Relaxed structures: R-3 ZnSnF6(11-20) on Amm2 BaTiO3(100)

2 cells of ZnSnF6(11-20) on 5 of BaTiO3(100), with [1-10-1] along [001]; the film is strained by +4.8% and −4.9% in the plane and −0.5% along its normal. The learned potential PET-MAD placed the film on the substrate, for up to three pairs of terminations. DFT then relaxed up to 6 Å on each side of the interface, with the rest of the substrate held and the rest of the film rigid, and the same atoms of each slab alone.

The interface (25 Ba, 96 F, 75 O, 16 Sn, 25 Ti and 16 Zn atoms), relaxed in r2SCAN+rVV10:
253
Lattice="4.024 4.0134 0 -12.0191 8.0268 0 0 0 56" pbc="T T F"
O 0.157 2.097 7.587
O -5.915 4.159 7.588
O -1.902 4.159 7.588
O 2.112 4.159 7.588
O -7.859 6.111 7.587
O -3.846 6.111 7.587
O 0.167 6.111 7.587
O -9.918 8.173 7.588
O -5.905 8.173 7.588
O -7.849 10.124 7.587
Ti -2.057 1.95 7.708
Ti 1.956 1.95 7.708
Ti -6.06 5.963 7.708
Ti -2.047 5.963 7.708
Ti -6.049 9.977 7.708
Ba -3.994 4.019 9.505
Ba 0.019 4.019 9.505
Ba -12.011 8.033 9.505
Ba -7.997 8.033 9.505
Ba -3.984 8.033 9.505
O -1.939 2.068 9.586
O 2.075 2.068 9.586
O -5.942 6.081 9.586
O -1.928 6.081 9.586
O -5.931 10.095 9.586
Ti -2.062 1.947 11.589
Ti 1.951 1.947 11.589
O 0.108 2.064 11.573
O -5.95 4.114 11.574
O -1.936 4.114 11.574
O 2.077 4.114 11.574
Ti -6.065 5.961 11.589
Ti -2.051 5.961 11.589
O -7.908 6.078 11.573
O -3.895 6.078 11.573
O 0.118 6.078 11.573
O -9.953 8.127 11.574
O -5.939 8.127 11.574
Ti -6.054 9.974 11.589
O -7.898 10.091 11.573
Ba 0.005 0.005 13.554
O -1.946 2.062 13.554
O 2.067 2.062 13.554
Ba -3.998 4.019 13.554
Ba 0.016 4.019 13.554
O -5.949 6.075 13.554
O -1.936 6.075 13.554
Ba -8 8.032 13.554
Ba -3.987 8.032 13.554
O -5.939 10.088 13.554
Ti -2.043 1.965 15.54
Ti 1.971 1.965 15.54
O 0.087 2.055 15.54
O -5.961 4.095 15.54
O -1.947 4.095 15.54
O 2.066 4.095 15.54
Ti -6.046 5.979 15.54
Ti -2.032 5.979 15.54
O -7.929 6.069 15.54
O -3.916 6.069 15.54
O 0.097 6.069 15.54
O -9.963 8.108 15.54
O -5.95 8.108 15.54
Ti -6.035 9.992 15.54
O -7.919 10.082 15.54
Ba 0.005 0.005 17.526
O -1.946 2.062 17.526
O 2.067 2.062 17.526
Ba -3.998 4.019 17.526
Ba 0.016 4.019 17.526
O -5.949 6.075 17.526
O -1.936 6.075 17.526
Ba -8 8.032 17.526
Ba -3.987 8.032 17.526
O -5.939 10.088 17.526
Ti -2.043 1.965 19.512
Ti 1.971 1.965 19.512
O 0.087 2.055 19.512
O -5.961 4.095 19.512
O -1.947 4.095 19.512
O 2.066 4.095 19.512
Ti -6.046 5.979 19.512
Ti -2.032 5.979 19.512
O -7.929 6.069 19.512
O -3.916 6.069 19.512
O 0.097 6.069 19.512
O -9.963 8.108 19.512
O -5.95 8.108 19.512
Ti -6.035 9.992 19.512
O -7.919 10.082 19.512
O -1.952 2.06 21.459
O 2.067 2.064 21.451
Ba -3.995 4.021 21.498
Ba 0.016 4.02 21.5
O -5.951 6.075 21.456
O -1.937 6.07 21.457
Ba -12.006 8.035 21.488
Ba -7.986 8.036 21.502
Ba -3.983 8.037 21.5
O -5.935 10.086 21.454
Ti -2.024 1.967 23.548
O 0.075 2.036 23.491
O -5.958 4.071 23.498
O -1.963 4.077 23.52
O 2.06 4.07 23.498
O -7.936 6.063 23.52
O -3.938 6.061 23.5
O 0.078 6.058 23.524
O -9.959 8.104 23.48
O -5.948 8.099 23.537
O -7.937 10.089 23.497
Ti -6.014 5.98 23.572
Ti -2.024 5.998 23.564
Ti -10.022 10.003 23.553
Ti -6.007 10.023 23.555
Ba -0.003 0.007 25.402
O -1.916 2.034 25.394
O -5.929 6.029 25.422
O -1.973 6.093 25.414
O -9.959 10.075 25.421
O -5.96 10.171 25.384
Ba -3.966 3.968 25.456
Ba -0.011 3.999 25.452
Ba -7.96 8.039 25.466
Ba -3.998 8.033 25.453
F 0.218 5.434 27.747
F -5.527 8.716 27.757
F -8.137 7.213 28.126
F -1.986 3.461 28.242
F 2.968 4.695 28.546
F -3.009 8.609 28.627
Sn -2.611 1.901 29.177
Sn -4.685 9.715 29.17
F -6.365 10.795 29.605
Zn -11.726 8.137 29.813
Zn -5.675 4.101 29.863
F -4.152 2.973 29.968
F 1.414 1.602 30.212
F 0.67 4.399 30.239
F -4.641 5.67 30.26
F -5.396 8.314 30.375
F -1.365 2.284 30.703
F -7.549 6.288 30.696
F -2.139 4.93 31.038
F -8.155 8.909 31.044
F 3.127 3.502 31.158
F -2.882 7.528 31.201
Zn -0.606 3.888 31.764
Zn -6.668 7.835 31.826
Sn -3.618 5.849 31.989
Sn -9.624 9.856 31.971
F 0.824 2.816 32.641
F -4.517 4.2 32.627
F -10.543 8.213 32.602
F 0.212 5.471 32.735
F -5.194 6.807 32.698
F -5.812 9.476 32.755
F -1.889 3.399 33.319
F -7.924 7.44 33.35
F -1.183 0.79 33.508
F -7.183 4.824 33.506
F -2.462 6.165 33.54
F -8.477 10.183 33.528
Sn -2.656 1.848 34.308
Zn -5.659 3.854 34.307
Sn -8.666 5.861 34.308
Zn -11.668 7.867 34.307
F -4.149 2.866 35.111
F -10.158 6.879 35.111
F 1.21 1.462 35.223
F 0.568 4.275 35.195
F -4.799 5.475 35.223
F -5.441 8.289 35.195
F -1.5 2.232 35.874
F 3.154 3.431 35.899
F -7.51 6.245 35.874
F -2.856 7.445 35.899
F -2.158 4.836 36.003
F -8.168 8.849 36.003
Zn -0.642 3.854 36.794
Sn -3.649 5.861 36.795
Zn -6.652 7.867 36.794
Sn -9.658 9.875 36.795
F 0.868 2.866 37.598
F -5.142 6.879 37.598
F -4.449 4.275 37.683
F 0.218 5.475 37.71
F -10.458 8.289 37.683
F -5.792 9.489 37.71
F -1.863 3.431 38.386
F -2.493 6.245 38.361
F -7.873 7.445 38.386
F -8.503 10.258 38.361
F -1.165 0.822 38.49
F -7.175 4.836 38.49
Sn -2.656 1.848 39.282
Zn -5.659 3.854 39.282
Sn -8.666 5.861 39.282
Zn -11.668 7.867 39.282
F -4.149 2.866 40.085
F -10.158 6.879 40.085
F 1.21 1.462 40.197
F 0.568 4.275 40.17
F -4.799 5.475 40.197
F -5.441 8.289 40.17
F -1.5 2.232 40.848
F -7.51 6.245 40.848
F 3.154 3.431 40.874
F -2.856 7.445 40.874
F -2.158 4.836 40.978
F -8.168 8.849 40.978
Zn -0.642 3.854 41.769
Sn -3.649 5.861 41.769
Zn -6.652 7.867 41.769
Sn -9.658 9.875 41.769
F 0.218 5.528 42.547
F -5.791 9.541 42.547
F 0.868 2.866 42.572
F -5.142 6.879 42.572
F -4.431 4.301 42.714
F -10.44 8.314 42.714
F -2.469 6.273 43.306
F -8.479 10.287 43.306
F -1.137 0.855 43.403
F -1.812 3.465 43.404
F -7.147 4.868 43.403
F -7.822 7.478 43.404
Sn -2.681 1.839 44.123
Sn -8.69 5.852 44.123
Zn -5.677 3.88 44.335
Zn -11.686 7.894 44.335
F 0.56 4.21 44.904
F -5.45 8.224 44.904
F -4.145 2.808 44.996
F -10.154 6.821 44.996
F 1.192 1.457 45.256
F -4.817 5.47 45.256
F -1.644 2.062 45.811
F 3.085 3.336 45.783
F -7.654 6.075 45.811
F -2.925 7.349 45.783
F -2.022 4.822 46.082
F -8.031 8.836 46.082
Zn -0.606 3.619 46.352
Zn -6.616 7.632 46.352
Sn -3.639 5.828 46.88
Sn -9.648 9.842 46.88
F 0.772 2.998 47.452
F -5.238 7.011 47.452
F -4.305 4.182 47.572
F -10.315 8.195 47.572
F -2.632 6.379 48.392
F -8.642 10.392 48.392

The strained slab of R-3 ZnSnF6(11-20) alone (96 F, 16 Sn and 16 Zn atoms), relaxed in r2SCAN+rVV10:
128
Lattice="4.024 4.0134 0 -12.0191 8.0268 0 0 0 34.56" pbc="T T F"
F 0.393 5.352 6.945
F -5.617 9.366 6.945
F -1.944 3.514 7.792
F -7.952 7.528 7.791
F 2.982 4.704 7.891
F -3.027 8.717 7.89
Sn -2.63 1.871 8.46
Sn -8.64 5.885 8.459
Zn -5.672 4.076 8.986
Zn -11.682 8.089 8.986
F -4.252 2.874 9.233
F -10.262 6.886 9.234
F 1.363 1.617 9.532
F 0.669 4.36 9.543
F -4.645 5.63 9.532
F -5.341 8.375 9.543
F -1.464 2.219 10.091
F -7.474 6.232 10.09
F -2.153 4.885 10.336
F -8.163 8.898 10.336
F 3.189 3.48 10.421
F -2.82 7.493 10.421
Zn -0.606 3.827 10.982
Zn -6.616 7.84 10.982
Sn -3.605 5.862 11.213
Sn -9.615 9.876 11.213
F 0.862 2.83 11.924
F -4.469 4.235 11.925
F -5.147 6.844 11.925
F -10.48 8.249 11.925
F 0.208 5.448 12.018
F -5.801 9.461 12.018
F -1.855 3.397 12.616
F -7.864 7.41 12.616
F -1.164 0.789 12.772
F -7.174 4.802 12.772
F -2.476 6.179 12.781
F -8.486 10.192 12.781
Sn -2.639 1.844 13.552
Zn -5.642 3.85 13.551
Sn -8.649 5.857 13.552
Zn -11.652 7.863 13.551
F -4.132 2.862 14.355
F 0.585 4.271 14.44
F -10.142 6.875 14.355
F -5.425 8.285 14.44
F 1.227 1.458 14.467
F -4.782 5.471 14.467
F -1.483 2.228 15.118
F 3.171 3.427 15.143
F -7.493 6.241 15.118
F -2.839 7.44 15.143
F -2.141 4.831 15.248
F -8.151 8.845 15.248
Zn -0.625 3.85 16.039
Sn -3.632 5.857 16.039
Zn -6.635 7.863 16.039
Sn -9.641 9.871 16.039
F 0.885 2.862 16.842
F -5.125 6.875 16.842
F -4.432 4.271 16.927
F -10.441 8.285 16.927
F 0.235 5.471 16.954
F -5.775 9.484 16.954
F -1.846 3.427 17.631
F -2.476 6.241 17.605
F -7.856 7.44 17.631
F -8.486 10.254 17.605
F -1.149 0.818 17.735
F -7.158 4.832 17.735
Sn -2.639 1.844 18.526
Zn -5.642 3.85 18.526
Sn -8.649 5.857 18.526
Zn -11.652 7.863 18.526
F -4.132 2.862 19.329
F -10.142 6.875 19.329
F 1.227 1.458 19.442
F 0.585 4.271 19.414
F -4.782 5.471 19.442
F -5.425 8.285 19.414
F -1.483 2.228 20.092
F 3.171 3.427 20.118
F -7.493 6.241 20.092
F -2.839 7.44 20.118
F -2.141 4.831 20.222
F -8.151 8.845 20.222
Zn -0.625 3.85 21.013
Sn -3.632 5.857 21.014
Zn -6.635 7.863 21.013
Sn -9.641 9.871 21.014
F 0.885 2.862 21.817
F 0.235 5.524 21.791
F -5.125 6.875 21.817
F -5.774 9.537 21.791
F -4.414 4.297 21.959
F -10.423 8.31 21.959
F -2.452 6.269 22.55
F -8.462 10.283 22.55
F -1.12 0.851 22.647
F -1.795 3.461 22.649
F -7.13 4.864 22.647
F -7.805 7.474 22.649
Sn -2.664 1.835 23.367
Sn -8.674 5.848 23.367
Zn -5.66 3.876 23.579
Zn -11.669 7.889 23.579
F 0.577 4.206 24.149
F -5.433 8.22 24.149
F -4.128 2.804 24.24
F -10.137 6.817 24.24
F 1.209 1.453 24.5
F -4.8 5.466 24.5
F 3.102 3.332 25.028
F -2.908 7.345 25.028
F -1.627 2.058 25.055
F -7.637 6.071 25.055
F -2.005 4.818 25.326
F -8.014 8.832 25.326
Zn -0.589 3.614 25.596
Zn -6.599 7.628 25.596
Sn -3.622 5.824 26.124
Sn -9.631 9.837 26.124
F 0.789 2.994 26.696
F -5.221 7.007 26.696
F -4.288 4.178 26.817
F -10.298 8.191 26.817
F -2.615 6.374 27.636
F -8.625 10.388 27.636

The interface (25 Ba, 96 F, 75 O, 16 Sn, 25 Ti and 16 Zn atoms), relaxed in r2SCAN+rVV10:
253
Lattice="4.024 4.0134 0 -12.0191 8.0268 0 0 0 53.76" pbc="T T F"
O -1.946 2.065 6.924
O 2.067 2.065 6.924
O -5.949 6.078 6.924
O -1.935 6.078 6.924
O -5.938 10.091 6.924
Ba -3.998 4.011 6.971
Ba 0.015 4.011 6.971
Ba -12.015 8.024 6.971
Ba -8.001 8.024 6.971
Ba -3.988 8.024 6.971
Ti -2.029 1.973 8.816
O 0.071 2.046 8.83
O -5.968 4.082 8.83
O -1.955 4.082 8.83
O 2.058 4.082 8.83
Ti -6.032 5.987 8.816
Ti -2.019 5.986 8.816
O -7.945 6.06 8.83
O -3.932 6.06 8.83
O 0.082 6.06 8.83
O -9.971 8.095 8.83
O -5.958 8.095 8.83
Ti -10.035 10 8.816
Ti -6.022 10 8.816
O -7.935 10.073 8.83
O -1.947 2.062 10.858
O 2.067 2.062 10.858
Ba -3.997 4.017 10.867
Ba 0.017 4.017 10.867
O -5.95 6.075 10.858
O -1.936 6.075 10.858
Ba -12.013 8.03 10.867
Ba -8 8.03 10.867
Ba -3.986 8.03 10.867
O -5.939 10.089 10.858
Ti -2.043 1.965 12.828
Ti 1.971 1.965 12.828
O 0.087 2.055 12.828
O -5.961 4.095 12.828
O -1.947 4.095 12.828
O 2.066 4.095 12.828
Ti -6.046 5.979 12.828
Ti -2.032 5.979 12.828
O -7.929 6.069 12.828
O -3.916 6.069 12.828
O 0.097 6.069 12.828
O -9.963 8.108 12.828
O -5.95 8.108 12.828
Ti -6.035 9.992 12.828
O -7.919 10.082 12.828
Ba 0.005 0.005 14.814
O -1.946 2.062 14.814
O 2.067 2.062 14.814
Ba -3.998 4.019 14.814
Ba 0.016 4.019 14.814
O -5.949 6.075 14.814
O -1.936 6.075 14.814
Ba -8 8.032 14.814
Ba -3.987 8.032 14.814
O -5.939 10.088 14.814
Ti -2.043 1.965 16.8
Ti 1.971 1.965 16.8
O 0.087 2.055 16.8
O -5.961 4.095 16.8
O -1.947 4.095 16.8
O 2.066 4.095 16.8
Ti -6.046 5.979 16.8
Ti -2.032 5.979 16.8
O -7.929 6.069 16.8
O -3.916 6.069 16.8
O 0.097 6.069 16.8
O -9.963 8.108 16.8
O -5.95 8.108 16.8
Ti -6.035 9.992 16.8
O -7.919 10.082 16.8
Ba 0.005 0.005 18.786
O -1.946 2.062 18.786
O 2.067 2.062 18.786
Ba -3.998 4.019 18.786
Ba 0.016 4.019 18.786
O -5.949 6.075 18.786
O -1.936 6.075 18.786
Ba -8 8.032 18.786
Ba -3.987 8.032 18.786
O -5.939 10.088 18.786
Ti -2.055 1.94 20.709
O 0.093 2.044 20.746
O -1.949 4.098 20.729
O 2.067 4.098 20.746
O 0.115 6.066 20.732
O -5.956 4.139 20.792
Ti -6.062 5.992 20.782
Ti -2.051 5.966 20.763
O -7.913 6.101 20.794
O -3.915 6.096 20.797
O -9.953 8.118 20.77
O -5.934 8.127 20.802
Ti -10.059 9.96 20.761
Ti -6.046 9.988 20.803
O -7.909 10.074 20.799
O -1.941 2.049 22.719
Ba -3.951 3.995 22.718
O -1.886 6.031 22.695
O 2.026 2.065 22.762
Ba 0.01 3.99 22.751
Ba 3.989 4.021 22.777
O -5.939 10.154 22.785
O -6.023 6.137 22.874
Ba -7.972 8.034 22.905
Ba -3.976 8.09 22.869
Ti -2.089 1.921 24.571
O -5.823 4.05 24.581
Ti -1.936 5.895 24.626
O -3.806 6.13 24.597
O 0.114 6.067 24.597
Ti 1.852 1.976 24.677
O 0.043 2.074 24.709
O -1.933 4.1 24.691
O 2.012 4.12 24.674
O -10.008 8.15 24.67
Ti -6.258 10.123 24.747
Ti -5.69 5.805 24.751
O -5.745 8.455 24.836
O -8.031 10.108 24.761
O -7.206 6.133 25.722
F -1.701 6.33 26.611
F -4.433 5.081 26.768
F -9.83 6.644 26.774
F 3.414 4.415 26.944
F -10.166 9.674 26.878
F -2.94 2.507 27.172
Zn -7.574 5.725 27.47
Sn -4.647 3.478 27.796
Sn -10.828 8.045 27.767
Zn -1.447 1.715 28.195
F -6.333 4.39 28.381
F -6.764 7.249 28.561
F -7.575 10.434 28.595
F -0.664 3.472 28.704
F -4.848 9.214 28.932
F -1.171 6.052 29.027
F 0.18 1.047 29.143
F -9.338 8.204 29.067
F -3.458 4.126 29.256
F -4.185 6.617 29.394
F 1.915 2.935 29.496
F 1.257 5.406 29.595
Sn -5.623 7.762 30.079
Zn -8.66 9.793 30.173
Zn -2.666 5.731 30.289
Sn 0.37 3.804 30.368
F -7.056 8.872 30.841
F -6.442 6.277 31.118
F -0.446 2.218 31.204
F -1.161 4.733 31.18
F -1.839 7.414 31.18
F -7.845 11.387 31.193
F -4.468 8.26 31.609
F -9.903 9.341 31.733
F -3.894 5.373 31.833
F -3.214 2.749 31.91
F 1.509 4.116 31.938
F -9.197 6.792 31.909
Zn -1.677 1.78 32.707
Sn -4.683 3.788 32.707
Zn -7.686 5.794 32.707
Sn -10.693 7.802 32.707
F -0.167 0.792 33.51
F -6.176 4.806 33.51
F -0.817 3.402 33.622
F -1.459 6.215 33.595
F -6.826 7.415 33.622
F -7.469 10.229 33.595
F -3.528 4.172 34.273
F 1.126 5.371 34.299
F -9.537 8.185 34.273
F -4.883 9.385 34.299
F 1.824 2.762 34.403
F -4.186 6.776 34.403
Sn 0.333 3.788 35.194
Zn -2.67 5.794 35.194
Sn -5.676 7.802 35.194
Zn -8.679 9.807 35.194
F -1.159 4.806 35.997
F -7.169 8.819 35.997
F -0.466 2.202 36.082
F -6.476 6.215 36.082
F -1.81 7.415 36.11
F -7.819 11.429 36.11
F 1.489 4.172 36.76
F -3.89 5.371 36.786
F -4.521 8.185 36.76
F -9.9 9.385 36.786
F -3.193 2.762 36.89
F -9.202 6.776 36.89
Zn -1.677 1.78 37.681
Sn -4.683 3.788 37.682
Zn -7.686 5.794 37.681
Sn -10.693 7.802 37.682
F -0.167 0.792 38.484
F -6.176 4.806 38.484
F -0.817 3.402 38.597
F -1.459 6.215 38.569
F -6.826 7.415 38.597
F -7.469 10.229 38.569
F -3.528 4.172 39.248
F -9.537 8.185 39.248
F 1.126 5.371 39.273
F -4.883 9.385 39.273
F 1.824 2.762 39.377
F -4.186 6.776 39.377
Sn 0.333 3.788 40.169
Zn -2.67 5.794 40.168
Sn -5.676 7.802 40.169
Zn -8.679 9.807 40.168
F -1.809 7.468 40.946
F -7.818 11.481 40.946
F -1.159 4.806 40.972
F -7.169 8.819 40.972
F -0.448 2.228 41.114
F -6.458 6.241 41.114
F 1.513 4.2 41.705
F -4.497 8.213 41.705
F -3.164 2.795 41.802
F -3.84 5.405 41.804
F -9.174 6.808 41.802
F -9.849 9.418 41.804
Sn -4.708 3.779 42.522
Sn -10.718 7.792 42.522
Zn -1.695 1.807 42.734
Zn -7.704 5.82 42.734
F -1.468 6.15 43.304
F -7.477 10.164 43.304
F -0.163 0.735 43.395
F -6.172 4.748 43.395
F -0.835 3.397 43.655
F -6.844 7.41 43.655
F -3.671 4.002 44.211
F 1.057 5.276 44.183
F -9.681 8.015 44.211
F -4.952 9.29 44.183
F 1.96 2.749 44.481
F -4.049 6.762 44.481
Zn -2.633 5.559 44.751
Zn -8.643 9.572 44.751
Sn 0.343 3.755 45.279
Sn -5.666 7.768 45.279
F -1.256 4.938 45.851
F -7.265 8.951 45.851
F -0.323 2.109 45.972
F -6.333 6.122 45.972
F 1.35 4.305 46.791
F -4.659 8.319 46.791
